Relaxed structures from a DFT study of an O vacancy near the interface of amorphous Al2O3 on amorphous InGaZnO4

They can include metastable forms and reference structures, such as a clean host or a free molecule. Learned potentials proposed many of the starting structures, and made any amorphous part.

A periodic cell (Al52Ga20In20O157Zn20, charge +2), relaxed in r2SCAN:
269
Lattice="11 0 0 0 11 0 0 0 25.6374" pbc="T T T"
O 7.552 9.51 0.228
Ga 8.31 3.745 0.272
O 0.282 9.922 0.264
In 2.601 3.96 0.491
O 5.674 7.224 0.648
Zn 3.545 0.52 0.666
Zn 6.965 0.288 0.769
Ga 5.721 5.331 1.013
In 9.395 9.122 1.027
O 9.01 5.302 1.102
In 10.959 6.152 1.131
In 3.572 7.52 1.113
O 5.864 3.218 1.219
O 1.391 7.724 1.176
O 3.877 5.356 1.414
O 3.09 2.204 1.629
O 9.092 2.64 1.565
Zn 10.998 2.9 1.606
O 3.342 9.823 1.637
O 0.406 0.974 1.75
Zn 1.455 9.662 1.873
O 0.931 4.473 2.199
O 8.713 10.642 2.446
O 5.846 0.376 2.465
O 9.653 7.58 2.518
Ga 5.717 2.203 2.7
O 6.432 5.614 2.77
Zn 8.415 5.957 2.852
Ga 10.291 0.336 3.049
O 4.243 7.681 3.132
Ga 2.828 2.018 3.406
Zn 8.779 2.957 3.387
O 0.338 9.764 3.528
In 4.272 9.877 3.533
Zn 4.837 4.755 3.699
O 0.996 6.737 3.846
O 7.115 2.281 3.963
O 4.495 2.794 3.995
Ga 1.29 4.9 3.966
Ga 10.693 8.021 3.992
O 2.904 0.373 4.145
In 7.282 10.99 4.18
O 9.536 4.488 4.286
In 5.996 7.273 4.285
O 1.598 2.941 4.431
Zn 2.85 7.138 4.369
O 9.992 1.487 4.452
O 3.12 5.18 4.521
O 6.037 9.343 4.455
O 7.988 6.961 4.856
Zn 1.59 10.254 5
O 2.905 8.88 5.173
O 6.163 4.677 5.284
Zn 10.744 3.183 5.376
O 8.729 10.117 5.461
Ga 6.178 2.756 5.693
In 8.236 5.071 5.817
O 10.603 8.097 5.834
O 6.204 0.897 5.892
O 0.883 4.792 5.993
In 2.771 3.725 6.087
O 4.847 6.87 6.061
In 9.844 0.522 6.448
In 8.615 8.262 6.512
Zn 0.25 6.442 6.681
O 7.628 3.341 6.815
O 0.851 10.645 6.783
O 4.655 3.439 7.008
In 3.773 8.308 6.994
O 10.312 2.437 7.095
Zn 5.44 5.33 7.068
O 9.251 6.182 7.346
Zn 2.562 0.478 7.491
O 4.118 10.309 7.486
O 1.686 7.548 7.607
O 6.942 8.718 7.609
In 6.304 10.766 7.62
O 2.351 2.392 7.659
Ga 0.712 9.133 7.889
O 8.444 0.367 8.073
Ga 4.248 2.391 8.581
In 8.053 2.413 8.564
O 10.01 8.964 8.62
O 6.001 1.701 8.729
In 0.379 2.881 8.807
O 5.835 5.807 8.924
Zn 8.903 5.473 9.111
O 4.24 8.149 9.1
O 3.438 0.823 9.445
In 6.356 7.927 9.444
O 1.865 9.543 9.357
O 0.058 0.96 9.555
O 9.391 3.714 9.555
Zn 2.125 7.477 9.582
Ga 3.97 9.975 9.562
O 5.894 10.135 9.796
In 9.38 10.87 9.944
O 1.607 3.947 10.001
O 4.3 3.462 10.113
O 8.239 7.003 10.172
Ga 9.911 7.903 10.196
Zn 1.667 0.233 10.309
Ga 4.683 5.259 10.279
O 0.314 6.77 10.304
Zn 6.169 0.996 10.574
O 8.1 1.434 10.575
O 3.173 6.372 10.731
Ga 2.789 3.005 11.165
O 9.738 9.356 11.327
In 1.127 5.3 11.634
O 2.103 1.423 11.704
O 3.446 9.43 11.656
In 9.148 2.762 11.823
O 5.477 5.891 11.846
Ga 4.272 7.479 11.909
Zn 7.547 6.297 12.029
O 5.893 8.433 12.102
O 5.244 1.169 12.216
O 10.918 3.642 12.286
O 8.141 4.539 12.377
O 2.849 4.247 12.48
Zn 5.074 10.272 12.513
O 10.101 0.998 12.794
Ga 0.908 1.268 13.07
O 8.346 7.755 13.226
Ga 9.821 8.979 13.163
Ga 2.334 9.135 13.255
Zn 4.343 4.852 13.434
O 3.281 7.416 13.423
O 0.579 8.292 13.359
O 0.549 5.63 13.632
Ga 5.951 2.014 13.661
O 7.81 2.181 13.72
Ga 6.741 8.432 13.84
O 5.885 3.828 13.932
O 1.593 10.752 13.86
Al 7.748 4.077 14.045
Al 0.051 4.006 14.099
O 6.326 10.208 14.108
O 0.993 2.524 14.342
Al 0.657 7.021 14.626
O 9.522 9.929 14.68
In 9.312 1.054 14.829
O 9.417 3.81 14.85
O 7.462 5.611 15.005
O 3.205 9.275 15.031
O 4.151 5.722 15.272
Al 3.683 7.543 15.292
O 5.744 7.626 15.251
O 5.336 1.467 15.355
O 10.244 7.261 15.627
Al 2.021 10.456 15.615
O 2.014 6.81 15.678
Al 6.203 10.955 15.706
O 3.091 3.437 15.807
Al 5.835 5.734 15.835
O 0.676 4.296 16.041
Al 8.675 6.501 16.016
Al 1.428 2.545 16.082
Al 2.458 5.083 16.06
O 7.838 0.345 16.249
Al 9.876 8.984 16.19
O 2.279 1.022 16.285
O 8.194 8.237 16.348
O 0.562 9.66 16.331
Al 4.609 2.781 16.396
O 10.544 1.893 16.476
Al 9.807 3.585 16.677
O 5.763 4.123 16.73
O 5.559 9.761 16.812
Al 6.538 8.228 16.956
O 8.93 5.168 17.179
O 8.076 2.837 17.258
O 3.962 7.681 17.28
O 6.64 6.394 17.385
Al 7.278 4.359 17.624
O 2.782 10.192 17.676
Al 7.906 1.185 17.803
O 2.525 5.243 17.83
O 4.321 1.965 17.917
Al 4.223 9.317 17.865
O 1.56 2.605 18.042
Al 1.048 9.611 18.043
Al 2.666 1.079 18.13
Al 2.751 6.896 18.343
O 10.171 9.113 18.42
O 10.336 3.535 18.492
Al 10.904 1.806 18.631
Al 1.175 4.327 18.64
O 1.391 7.981 18.564
O 6.492 0.552 18.656
O 6.762 8.512 18.728
O 0.894 0.216 18.808
O 9.342 0.831 18.756
O 0.135 5.769 18.877
Al 9.473 5.069 19.21
Al 7.219 6.798 19.165
O 7.479 4.769 19.336
O 8.962 6.862 19.324
Al 10.713 7.456 19.252
Al 5.131 1.54 19.472
O 4.569 9.36 19.647
Al 9.493 10.297 19.615
Al 6.397 9.985 19.802
O 3.36 0.915 19.878
O 3.474 6.752 19.951
O 1.899 4.256 20.339
O 0.47 1.926 20.431
O 5.966 6.41 20.374
O 5.996 2.826 20.462
O 8.018 10.183 20.503
Al 0.993 0.208 20.699
Al 6.165 4.644 20.798
Al 4.857 7.783 20.761
O 5.585 0.374 20.89
O 9.781 4.732 20.939
O 2.1 9.781 20.854
O 0.123 7.505 20.985
O 10.477 10.34 21.039
Al 3.782 10.508 20.951
Al 2.963 5.488 21.069
Al 1.312 3.01 21.471
O 6.214 8.806 21.473
O 4.391 4.589 21.657
Al 6.604 1.681 21.819
Al 0.062 5.808 21.804
Al 1.683 8.188 21.769
O 3.62 8.235 22.027
Al 7.612 9.636 22.136
O 8.274 2.352 22.245
O 1.827 6.292 22.157
O 7.206 4.862 22.311
Al 8.892 4.193 22.385
O 0.996 0.484 22.52
O 2.698 2.471 22.517
O 0.437 3.98 22.629
Al 10.623 10.242 22.844
O 3.883 10.953 22.767
Al 4.157 3.376 22.93
O 7.025 0.127 23.025
O 9.079 9.088 22.987
O 9.806 5.954 23.098
O 5.611 2.383 23.15
Al 2.469 0.857 23.3
O 0.785 8.873 23.281
O 5.04 6.449 23.643
Al 6.599 5.777 23.706
Al 4.147 7.915 23.656
Al 9.292 7.475 23.761
Al 5.371 10.856 23.752
Al 8.681 1.689 23.857
O 10.003 0.526 24.187
O 9.324 3.543 24.205
O 7.595 7.182 24.214
O 5.357 9.146 24.244
Al 0.113 3.935 24.321
O 4.087 3.496 24.706
O 2.832 8.044 24.801
O 2.145 0.525 24.963
Al 1.055 8.415 25.02
Al 5.715 2.624 25.057
O 6.711 4.626 25.108
O 7.505 1.966 25.186
O 1.022 5.141 25.221
O 10.28 7.678 25.234
Al 6.549 8.248 25.193
O 5.213 0.802 25.273
O 0.598 2.579 25.344
Al 0.439 0.747 25.491

A periodic cell (Al52Ga20In20O157Zn20, charge +2), relaxed in r2SCAN:
269
Lattice="11 0 0 0 11 0 0 0 25.6374" pbc="T T T"
O 7.549 9.494 0.233
Ga 8.302 3.739 0.282
O 0.284 9.932 0.267
In 2.593 3.936 0.487
Zn 6.952 0.273 0.722
Zn 3.574 0.466 0.66
O 5.697 7.202 0.673
Ga 5.71 5.311 1.045
In 9.394 9.108 1.022
O 8.998 5.281 1.144
In 10.944 6.15 1.123
In 3.579 7.5 1.091
O 1.389 7.711 1.149
O 5.862 3.224 1.196
O 3.856 5.354 1.376
O 9.08 2.619 1.571
Zn 10.959 2.916 1.618
O 3.326 9.786 1.631
O 3.274 2.172 1.711
O 0.457 1.003 1.775
Zn 1.448 9.621 1.864
O 0.949 4.462 2.162
O 5.758 0.281 2.397
O 8.74 10.635 2.438
O 9.627 7.561 2.515
Ga 5.526 2.11 2.562
O 6.404 5.58 2.835
Zn 8.424 5.886 2.932
Ga 10.32 0.335 3.047
O 4.285 7.673 3.121
Ga 2.742 1.958 3.438
Zn 8.669 2.91 3.387
O 0.346 9.751 3.501
In 4.263 9.857 3.515
O 1.012 6.734 3.745
O 7.007 2.13 3.802
Zn 4.915 4.749 3.837
Ga 1.311 4.902 3.923
Ga 10.687 8.002 3.965
O 4.48 2.719 4.063
In 7.313 10.95 4.129
O 2.885 0.334 4.199
O 9.405 4.433 4.304
Zn 2.846 7.122 4.295
In 6.024 7.309 4.32
O 9.975 1.474 4.45
O 1.555 2.973 4.381
O 3.149 5.17 4.526
O 6.008 9.379 4.52
O 7.981 6.918 4.913
Zn 1.575 10.146 5.019
O 2.949 8.819 5.166
Ga 5.897 2.591 5.42
Zn 10.731 3.167 5.368
O 6.292 4.385 5.361
O 8.704 10.099 5.482
O 10.645 8.133 5.779
O 0.81 4.854 5.894
In 8.289 5.066 5.944
O 6.405 0.953 5.964
In 2.671 3.807 6.139
O 4.997 6.734 6.119
In 9.823 0.531 6.454
In 8.667 8.26 6.578
Zn 0.282 6.504 6.716
O 0.814 10.661 6.74
O 9.882 2.579 7.049
In 3.881 8.251 6.954
O 4.506 3.376 7.061
Zn 2.562 0.628 7.334
O 1.799 2.373 7.308
Zn 5.636 5.196 7.253
O 9.39 6.289 7.367
O 4.112 10.365 7.369
O 1.728 7.6 7.602
In 6.37 10.757 7.645
O 7.462 4.33 7.74
O 6.967 8.719 7.696
Ga 0.755 9.183 7.884
O 8.455 0.378 8.088
In 8.115 2.486 8.522
O 10.045 8.978 8.585
O 6.127 1.72 8.737
Ga 4.456 2.442 8.678
In 0.29 2.955 8.742
Zn 8.612 5.405 9.001
O 5.686 5.962 9.079
O 4.184 8.245 9.057
O 3.379 1.001 9.244
O 1.917 9.668 9.323
Ga 3.919 10.097 9.34
O 0.035 0.997 9.44
O 9.469 3.732 9.628
Zn 2.176 7.561 9.588
In 6.293 7.995 9.568
O 5.793 10.23 9.77
O 1.649 3.936 9.936
In 9.409 10.877 9.947
Ga 9.897 7.845 10.118
Zn 1.636 0.342 10.241
O 4.366 3.484 10.193
O 8.22 6.982 10.153
O 0.396 6.862 10.323
Ga 4.643 5.295 10.421
Zn 6.271 0.998 10.622
O 8.151 1.443 10.569
O 3.155 6.437 10.785
Ga 2.778 3.013 11.143
O 9.723 9.314 11.268
In 1.154 5.33 11.594
O 2.144 1.406 11.691
In 9.206 2.814 11.761
O 3.383 9.422 11.759
O 5.448 5.928 11.983
Zn 7.542 6.276 12.013
Ga 4.227 7.538 11.964
O 5.883 8.476 11.986
O 5.245 1.202 12.197
O 10.98 3.66 12.262
O 2.876 4.267 12.442
O 8.139 4.527 12.368
Zn 4.983 10.317 12.493
O 10.131 1.035 12.751
Ga 0.936 1.269 13.068
Ga 9.805 8.948 13.096
O 8.309 7.755 13.187
Ga 2.297 9.139 13.306
O 0.559 8.289 13.373
Zn 4.334 4.872 13.466
O 3.264 7.402 13.484
O 0.596 5.626 13.622
Ga 5.946 2.028 13.66
O 7.805 2.178 13.714
Ga 6.704 8.441 13.777
O 1.559 10.761 13.907
O 5.885 3.834 13.957
Al 7.758 4.066 14.037
Al 0.079 4.009 14.073
O 6.265 10.204 14.069
O 1.03 2.537 14.328
Al 0.662 7.005 14.625
O 9.496 9.937 14.589
In 9.314 1.068 14.788
O 9.44 3.804 14.823
O 7.473 5.601 15.003
O 3.164 9.269 15.076
O 5.749 7.63 15.222
O 4.145 5.723 15.311
Al 3.668 7.541 15.318
O 5.33 1.467 15.351
O 10.22 7.254 15.584
O 1.996 6.806 15.714
Al 1.99 10.456 15.659
Al 6.193 10.949 15.678
O 3.093 3.436 15.815
Al 5.844 5.726 15.825
O 0.676 4.292 16.05
Al 8.659 6.503 16.029
Al 1.429 2.544 16.079
Al 2.458 5.079 16.076
Al 9.852 8.989 16.069
O 7.838 0.326 16.218
O 2.278 1.027 16.301
O 8.202 8.258 16.345
O 10.55 1.889 16.449
Al 4.612 2.781 16.399
O 0.498 9.678 16.356
Al 9.825 3.584 16.657
O 5.767 4.122 16.742
O 5.547 9.767 16.799
Al 6.537 8.242 16.939
O 8.086 2.82 17.23
O 8.937 5.158 17.174
O 3.97 7.681 17.285
O 6.663 6.411 17.36
Al 7.293 4.335 17.615
O 2.748 10.181 17.678
Al 7.914 1.166 17.776
O 2.528 5.236 17.845
O 4.319 1.96 17.919
Al 4.207 9.325 17.853
Al 2.655 1.079 18.139
O 1.554 2.605 18.052
Al 1.001 9.603 18.073
Al 2.749 6.896 18.339
O 10.332 3.531 18.488
O 10.197 9.113 18.537
O 6.499 0.552 18.647
Al 10.902 1.808 18.644
Al 1.172 4.326 18.645
O 1.391 7.972 18.569
O 6.762 8.519 18.718
O 0.892 0.224 18.828
O 9.341 0.83 18.753
O 0.135 5.766 18.896
Al 7.22 6.802 19.147
Al 9.472 5.064 19.208
O 7.479 4.758 19.325
O 8.958 6.851 19.324
Al 10.709 7.458 19.273
Al 5.135 1.539 19.467
O 4.566 9.365 19.638
Al 9.493 10.315 19.649
Al 6.398 9.99 19.79
O 3.359 0.914 19.882
O 3.477 6.755 19.948
O 1.9 4.258 20.346
O 0.463 1.933 20.447
O 5.971 6.411 20.359
O 6 2.826 20.46
O 8.008 10.192 20.512
Al 0.988 0.217 20.718
Al 4.859 7.784 20.746
Al 6.172 4.646 20.786
O 5.585 0.375 20.886
O 9.782 4.727 20.941
O 2.09 9.783 20.864
Al 3.778 10.505 20.945
O 0.116 7.503 21.007
Al 2.966 5.493 21.064
O 10.461 10.381 21.081
Al 1.316 3.015 21.475
O 6.209 8.802 21.476
O 4.397 4.599 21.654
Al 6.609 1.682 21.815
Al 0.066 5.803 21.806
Al 1.68 8.188 21.771
O 3.623 8.236 22.02
Al 7.609 9.634 22.137
O 1.832 6.292 22.159
O 8.279 2.355 22.253
O 7.207 4.864 22.308
Al 8.893 4.196 22.385
O 1.007 0.489 22.545
O 2.705 2.473 22.512
O 0.44 3.978 22.636
O 3.886 10.949 22.767
Al 4.158 3.384 22.919
Al 10.625 10.254 22.868
O 7.021 0.125 23.024
O 9.075 9.094 23
O 5.62 2.403 23.141
O 9.805 5.946 23.102
Al 2.484 0.866 23.308
O 0.783 8.876 23.287
Al 4.15 7.913 23.645
Al 6.599 5.769 23.707
O 5.041 6.447 23.661
Al 5.374 10.839 23.741
Al 9.29 7.474 23.754
Al 8.694 1.702 23.864
O 10.016 0.544 24.212
O 9.334 3.538 24.223
O 7.598 7.172 24.215
Al 0.118 3.943 24.326
O 5.359 9.136 24.256
O 4.074 3.48 24.699
O 2.838 8.054 24.791
O 2.167 0.548 24.98
Al 5.72 2.637 25.029
Al 1.058 8.409 25.015
O 6.711 4.619 25.109
O 7.503 1.962 25.183
O 1.018 5.158 25.213
O 10.274 7.679 25.232
Al 6.55 8.227 25.198
O 5.216 0.805 25.25
O 0.637 2.6 25.368
Al 0.46 0.758 25.505

A periodic cell (Al52Ga20In20O157Zn20), relaxed in r2SCAN:
269
Lattice="11 0 0 0 11 0 0 0 25.6374" pbc="T T T"
O 7.589 9.458 0.219
O 0.289 9.879 0.211
Ga 8.312 3.729 0.296
In 2.585 3.929 0.446
Zn 6.943 0.24 0.605
Zn 3.56 0.49 0.635
O 5.718 7.165 0.663
In 9.433 9.041 1.025
Ga 5.723 5.271 1.08
O 8.963 5.283 1.146
In 10.945 6.101 1.13
In 3.575 7.45 1.085
O 1.392 7.683 1.119
O 5.893 3.17 1.168
O 3.866 5.339 1.274
O 9.161 2.608 1.519
O 3.063 2.147 1.567
Zn 0.074 2.859 1.614
O 3.361 9.794 1.601
O 0.446 0.928 1.702
Zn 1.482 9.604 1.807
O 0.978 4.475 2.125
O 5.892 0.234 2.323
O 9.716 7.504 2.514
O 8.875 10.494 2.49
Ga 5.765 2.06 2.578
O 6.43 5.495 2.855
Zn 8.487 5.827 3.014
Ga 10.433 0.269 3.069
O 4.289 7.623 3.088
Ga 2.856 2.015 3.364
Zn 8.939 2.874 3.382
O 0.491 9.724 3.5
In 4.282 9.78 3.479
O 7.262 2.016 3.745
O 1.155 6.694 3.732
O 4.57 2.66 3.822
Ga 1.463 4.852 3.917
Ga 10.844 7.955 3.92
Zn 5.018 4.566 3.961
In 7.377 10.798 4.008
O 1.533 2.935 4.221
O 3.054 0.387 4.263
O 9.464 4.473 4.319
In 6.027 7.206 4.289
O 10.092 1.466 4.394
Zn 2.97 7.032 4.398
O 6.057 9.277 4.399
O 3.261 5.083 4.527
O 7.963 6.841 4.949
O 2.975 8.837 5.112
Zn 1.638 10.237 5.114
Zn 10.824 3.275 5.399
Ga 6.699 2.511 5.488
O 6.25 4.276 5.474
O 10.607 8.062 5.699
O 8.486 10.246 5.701
O 5.961 0.872 5.78
O 1.014 4.843 5.9
In 8.289 4.985 6.039
Zn 3.937 1.032 6.076
O 4.997 6.809 6.117
In 2.799 3.523 6.179
O 8.346 2.623 6.351
In 9.791 0.762 6.451
In 8.701 8.236 6.55
O 0.604 10.641 6.633
Zn 0.376 6.495 6.689
In 3.846 8.298 6.946
O 10.973 2.432 7.112
O 4.292 10.414 7.202
Zn 5.54 5.4 7.413
O 9.484 6.271 7.372
In 6.547 10.767 7.506
O 1.712 7.726 7.604
O 4.021 4.207 7.781
O 7.079 8.738 7.767
O 7.324 4.635 7.91
Ga 0.764 9.343 7.887
O 8.486 0.545 8.145
In 7.95 2.662 8.493
O 6.012 1.857 8.56
Ga 4.366 2.686 8.733
O 10.079 9.074 8.666
In 0.254 3.054 9.033
Zn 8.58 5.591 9.036
O 4.139 8.442 9.031
Ga 3.906 10.36 9.059
O 3.401 1.19 9.324
O 5.723 6.211 9.278
O 1.945 9.829 9.287
O 9.367 3.804 9.593
Zn 2.245 7.728 9.599
In 6.258 8.202 9.643
O 5.781 10.379 9.669
O 10.96 1.184 9.888
O 1.814 3.902 10.004
In 9.355 10.94 9.964
Zn 1.695 0.479 10.226
O 8.291 7.092 10.249
Ga 9.967 7.935 10.169
O 4.565 3.505 10.444
O 0.483 6.965 10.391
Zn 6.122 1.142 10.515
Ga 4.689 5.355 10.485
O 8.025 1.498 10.591
O 3.173 6.494 10.803
Ga 2.932 2.99 11.273
O 9.738 9.402 11.334
In 1.278 5.404 11.596
In 9.141 2.824 11.717
O 2.206 1.417 11.812
O 3.315 9.411 11.882
Zn 7.54 6.302 11.994
Ga 4.192 7.598 12.012
O 5.845 8.573 11.963
O 10.928 3.75 12.104
O 5.44 6.013 12.1
O 5.215 1.252 12.207
O 8.12 4.544 12.397
O 2.867 4.293 12.536
Zn 4.913 10.385 12.457
O 10.111 1.166 12.849
Ga 0.934 1.302 13.115
Ga 9.77 8.952 13.123
O 8.267 7.775 13.221
O 0.517 8.269 13.434
Ga 2.231 9.138 13.365
Zn 4.343 4.957 13.493
O 3.231 7.365 13.536
Ga 5.919 2.061 13.67
O 0.612 5.599 13.662
O 7.771 2.214 13.79
Ga 6.655 8.476 13.758
Al 10.977 4.003 13.867
O 5.859 3.863 14.004
O 1.468 10.769 13.965
Al 7.739 4.085 14.061
O 6.217 10.23 14.071
O 1.001 2.657 14.334
O 9.472 9.94 14.617
Al 0.637 6.976 14.669
In 9.278 1.07 14.818
O 9.467 3.879 14.824
O 7.454 5.602 15.037
O 3.104 9.264 15.114
O 5.726 7.644 15.223
Al 3.639 7.54 15.344
O 5.298 1.479 15.362
O 4.128 5.731 15.377
O 10.195 7.239 15.623
Al 1.942 10.461 15.692
Al 6.159 10.961 15.676
O 3.064 3.436 15.844
Al 5.829 5.72 15.848
O 1.967 6.794 15.767
Al 1.389 2.562 16.099
Al 2.468 5.082 16.129
Al 8.629 6.501 16.061
Al 9.825 8.981 16.086
O 7.805 0.307 16.23
O 2.243 1.039 16.303
O 10.53 1.895 16.422
Al 4.587 2.782 16.413
O 0.693 4.29 16.385
O 8.181 8.258 16.371
O 0.463 9.673 16.389
Al 9.844 3.599 16.665
O 5.744 4.117 16.774
O 5.517 9.78 16.802
Al 6.506 8.25 16.935
O 8.069 2.798 17.207
O 8.906 5.144 17.194
O 3.958 7.698 17.3
O 6.638 6.421 17.368
Al 7.281 4.3 17.622
O 2.716 10.189 17.688
Al 7.895 1.155 17.778
O 4.295 1.947 17.927
O 2.593 5.241 17.892
Al 4.183 9.341 17.858
Al 2.63 1.075 18.15
O 1.526 2.557 18.104
Al 0.974 9.588 18.098
Al 2.749 6.905 18.355
O 10.271 3.494 18.518
Al 1.12 4.336 18.498
O 10.17 9.087 18.547
O 6.481 0.543 18.649
O 1.376 7.96 18.579
Al 10.881 1.802 18.7
O 6.742 8.52 18.716
O 9.32 0.811 18.753
O 0.088 5.762 18.836
O 0.85 0.198 18.854
Al 7.194 6.8 19.142
Al 9.446 5.046 19.208
O 7.454 4.737 19.325
O 8.927 6.836 19.343
Al 10.683 7.434 19.269
Al 5.115 1.52 19.471
O 4.549 9.356 19.637
Al 9.476 10.297 19.652
Al 6.38 9.98 19.794
O 3.34 0.891 19.886
O 3.461 6.77 19.966
O 1.837 4.271 20.295
O 5.949 6.395 20.35
O 5.994 2.802 20.447
O 0.424 1.899 20.483
O 7.991 10.183 20.513
Al 0.964 0.184 20.732
Al 6.154 4.625 20.774
Al 4.847 7.768 20.756
O 2.068 9.749 20.845
O 5.57 0.356 20.88
O 9.771 4.706 20.931
Al 3.753 10.473 20.944
Al 2.939 5.463 21.024
O 0.114 7.458 20.993
O 10.438 10.343 21.086
Al 1.307 3.022 21.433
O 6.203 8.781 21.465
O 4.371 4.563 21.606
Al 6.608 1.655 21.805
Al 0.069 5.765 21.799
Al 1.675 8.154 21.763
O 3.621 8.252 22.022
Al 7.599 9.608 22.134
O 8.276 2.332 22.233
O 1.839 6.271 22.152
O 7.188 4.844 22.292
Al 8.876 4.191 22.376
O 1 0.434 22.543
O 2.69 2.45 22.471
O 0.447 3.975 22.614
O 3.872 10.931 22.749
Al 4.149 3.356 22.887
Al 10.613 10.21 22.872
O 6.999 0.092 23.006
O 9.062 9.056 22.99
O 5.62 2.391 23.11
O 9.785 5.919 23.075
Al 2.471 0.852 23.29
O 0.771 8.823 23.267
O 5.031 6.419 23.601
Al 4.154 7.891 23.64
Al 6.584 5.739 23.706
Al 9.28 7.438 23.747
Al 5.356 10.809 23.719
Al 8.717 1.706 23.85
O 10 0.506 24.18
O 9.324 3.526 24.191
O 7.586 7.142 24.196
Al 0.112 3.911 24.303
O 5.37 9.108 24.251
O 4.072 3.455 24.657
O 2.844 8.024 24.776
O 2.158 0.49 24.942
Al 5.726 2.632 25.005
Al 1.058 8.358 24.997
O 6.705 4.582 25.09
O 5.206 0.791 25.207
O 7.512 1.931 25.152
O 0.998 5.137 25.174
O 10.272 7.625 25.212
Al 6.564 8.201 25.204
O 0.618 2.55 25.3
Al 0.455 0.715 25.473
